Relaxed surfaces of Ti4Al2Bi (P4/nmm)

Miller indices refer to the conventional cell with roughly a = 4.0 Å, c = 15.2 Å. A slab's termination, or an adsorbate's site, needn't be the most stable one. Unless it was free, the lattice is the bulk crystal's, which may come from another functional.

A (223) slab (32 Al, 16 Bi and 64 Ti atoms), relaxed in PBEsol with the first 42 atoms held:
112
Lattice="5.6183 0 0 2.8092 31.9417 0 0 0 26.1144" pbc="T T F"
Bi 2.809 4.767 11.142
Ti 5.618 5.16 11.249
Ti 1.405 10.284 11.195
Ti 4.214 10.284 11.195
Al 2.809 16.424 11.418
Al 5.618 16.41 11.414
Al 2.809 28.153 11.714
Al 5.618 28.167 11.718
Ti 1.405 2.351 11.937
Ti 4.214 2.351 11.937
Ti 2.809 7.476 11.883
Bi 5.618 7.869 11.99
Ti 1.405 14.118 12.244
Ti 4.214 14.118 12.244
Bi 5.618 20.367 12.497
Ti 4.214 25.885 12.55
Ti 7.023 25.885 12.55
Ti 2.809 20.76 12.604
Al 2.809 0.082 12.773
Al 5.618 0.069 12.769
Al 2.809 11.812 13.069
Al 5.618 11.826 13.073
Ti 5.618 23.076 13.238
Ti 4.214 17.952 13.292
Ti 7.023 17.952 13.292
Bi 2.809 23.469 13.345
Ti 4.214 29.718 13.598
Ti 7.023 29.718 13.598
Bi 5.618 4.026 13.852
Ti 1.405 9.543 13.905
Ti 4.214 9.543 13.905
Ti 2.809 4.419 13.959
Al 2.809 15.669 14.124
Al 5.618 15.683 14.128
Al 2.809 27.426 14.427
Al 5.618 27.412 14.424
Ti 1.405 1.61 14.647
Ti 4.214 1.61 14.647
Ti 5.618 6.735 14.593
Bi 2.809 7.127 14.7
Ti 1.405 13.377 14.953
Ti 4.214 13.377 14.953
Al 2.809 1.508 7.438
Al 5.618 1.484 7.442
Bi 5.618 5.52 8.217
Ti 4.195 31.221 8.292
Ti 7.042 31.221 8.292
Ti 2.809 5.793 8.671
Ti 1.292 10.993 8.672
Ti 4.326 10.993 8.672
Al 2.809 17.096 8.79
Al 5.618 17.124 8.788
Al 2.809 28.843 8.931
Bi 2.809 8.591 9.035
Al 5.618 28.833 9.004
Ti 1.406 3.116 9.206
Ti 4.212 3.116 9.206
Ti 5.618 8.321 9.263
Ti 1.413 14.882 9.588
Ti 4.205 14.882 9.588
Bi 2.809 21.114 9.569
Ti 4.11 26.608 9.921
Ti 7.126 26.608 9.921
Ti 5.618 21.396 10.021
Al 2.809 0.814 10.071
Al 5.618 0.838 10.083
Al 2.809 12.566 10.337
Al 5.618 12.598 10.392
Bi 5.618 24.195 10.363
Ti 4.21 18.717 10.564
Ti 7.027 18.717 10.564
Ti 2.809 23.905 10.612
Ti 4.213 30.457 10.913
Ti 7.024 30.457 10.913
Bi 2.809 19.708 15.192
Ti 4.233 25.151 15.234
Ti 7.003 25.151 15.234
Ti 5.618 19.92 15.386
Al 2.809 31.23 15.456
Al 5.618 31.266 15.506
Al 2.809 11.08 15.795
Al 5.618 11.061 15.787
Bi 5.618 22.679 15.9
Ti 4.23 17.282 15.993
Ti 7.007 17.282 15.993
Ti 2.809 22.43 16.232
Ti 4.234 28.95 16.273
Ti 7.002 28.95 16.273
Ti 5.618 3.573 16.578
Ti 1.405 8.776 16.648
Ti 4.213 8.776 16.648
Bi 2.809 3.304 16.806
Al 2.809 14.928 16.788
Al 5.618 14.961 16.847
Ti 1.291 0.907 17.168
Ti 4.327 0.907 17.168
Ti 2.809 6.1 17.169
Al 2.809 26.689 17.162
Al 5.618 26.721 17.198
Bi 5.618 6.371 17.627
Ti 1.393 12.636 17.604
Ti 4.226 12.636 17.604
Ti 4.238 24.272 17.809
Ti 6.998 24.272 17.809
Ti 2.809 19.245 17.926
Bi 5.618 18.926 18.225
Al 2.809 10.388 18.417
Al 5.618 10.417 18.414
Ti 5.618 21.741 18.417
Ti 1.526 16.533 18.51
Ti 4.093 16.533 18.51
Bi 2.809 22.013 19.144

A (221) slab (32 Al, 16 Bi and 64 Ti atoms), relaxed in PBEsol with the first 42 atoms held:
112
Lattice="5.6183 0 0 2.8092 30.9377 0 0 0 26.0702" pbc="T T F"
Bi 5.618 5.432 11.062
Ti 2.809 5.837 11.099
Ti 5.618 8.229 11.317
Bi 2.809 8.634 11.354
Ti 4.214 26.214 11.546
Ti 7.023 26.214 11.546
Al 2.809 12.719 11.726
Al 5.618 12.705 11.725
Ti 4.214 30.172 11.907
Ti 7.023 30.172 11.907
Al 2.809 16.702 12.089
Al 5.618 16.688 12.088
Ti 1.405 3.193 12.268
Ti 4.214 3.193 12.268
Bi 5.618 20.773 12.461
Ti 2.809 21.179 12.498
Ti 5.618 23.57 12.716
Bi 2.809 23.975 12.753
Ti 1.405 10.618 12.945
Ti 4.214 10.618 12.945
Al 5.618 28.047 13.124
Al 2.809 28.061 13.125
Ti 1.405 14.576 13.306
Ti 4.214 14.576 13.306
Al 2.809 1.091 13.487
Al 5.618 1.105 13.488
Ti 4.214 18.534 13.667
Ti 7.023 18.534 13.667
Bi 2.809 5.177 13.859
Ti 5.618 5.582 13.896
Ti 2.809 7.973 14.114
Bi 5.618 8.379 14.151
Ti 4.214 25.959 14.344
Ti 7.023 25.959 14.344
Al 2.809 12.45 14.523
Al 5.618 12.464 14.524
Ti 4.214 29.917 14.705
Ti 7.023 29.917 14.705
Al 2.809 16.433 14.886
Al 5.618 16.447 14.887
Ti 1.405 2.938 15.066
Ti 4.214 2.938 15.066
Ti 1.522 11.105 7.559
Ti 4.096 11.105 7.559
Ti 1.403 15.07 7.883
Ti 4.215 15.07 7.883
Al 2.809 1.556 7.978
Al 5.618 1.587 7.969
Bi 2.809 5.655 8.043
Bi 5.618 8.804 8.315
Ti 4.316 19.021 8.273
Ti 6.921 19.021 8.273
Ti 5.618 5.991 8.446
Ti 2.809 8.587 8.594
Al 5.618 12.955 8.939
Ti 4.115 26.491 8.931
Ti 7.122 26.491 8.931
Al 2.809 12.991 8.987
Ti 4.223 30.457 9.155
Ti 7.014 30.457 9.155
Al 5.618 16.917 9.348
Al 2.809 16.953 9.312
Ti 1.404 3.47 9.437
Ti 4.214 3.47 9.437
Bi 2.809 21.188 9.418
Ti 5.618 21.223 9.726
Bi 5.618 24.155 9.688
Ti 2.809 24.061 9.975
Ti 1.387 10.842 10.166
Ti 4.231 10.842 10.166
Al 5.618 28.319 10.312
Al 2.809 28.354 10.353
Ti 1.405 14.825 10.542
Ti 4.213 14.825 10.542
Al 2.809 1.371 10.681
Al 5.618 1.352 10.677
Ti 4.196 18.828 10.891
Ti 7.04 18.828 10.891
Bi 2.809 20.487 15.199
Ti 5.618 20.928 15.459
Bi 5.618 23.746 15.481
Ti 2.809 23.27 15.693
Ti 1.401 10.369 15.787
Ti 4.218 10.369 15.787
Al 2.809 27.778 15.927
Al 5.618 27.795 15.934
Ti 1.406 14.318 16.099
Ti 4.213 14.318 16.099
Al 2.809 0.802 16.259
Al 5.618 0.842 16.308
Ti 4.219 18.256 16.503
Ti 7.018 18.256 16.503
Ti 2.809 5.21 16.623
Ti 5.618 7.8 16.763
Bi 5.618 4.983 16.898
Bi 2.809 8.157 17.161
Al 2.809 12.246 17.241
Ti 4.203 25.671 17.167
Ti 7.033 25.671 17.167
Al 5.618 12.211 17.258
Ti 4.206 29.634 17.449
Ti 7.03 29.634 17.449
Al 5.618 16.148 17.601
Al 2.809 16.176 17.615
Ti 1.516 2.68 17.672
Ti 4.103 2.68 17.672
Ti 2.809 20.84 17.865
Ti 5.618 22.912 18.038
Bi 5.618 20.085 18.308
Bi 2.809 23.569 18.643
Al 2.809 27.591 18.631
Al 5.618 27.566 18.632
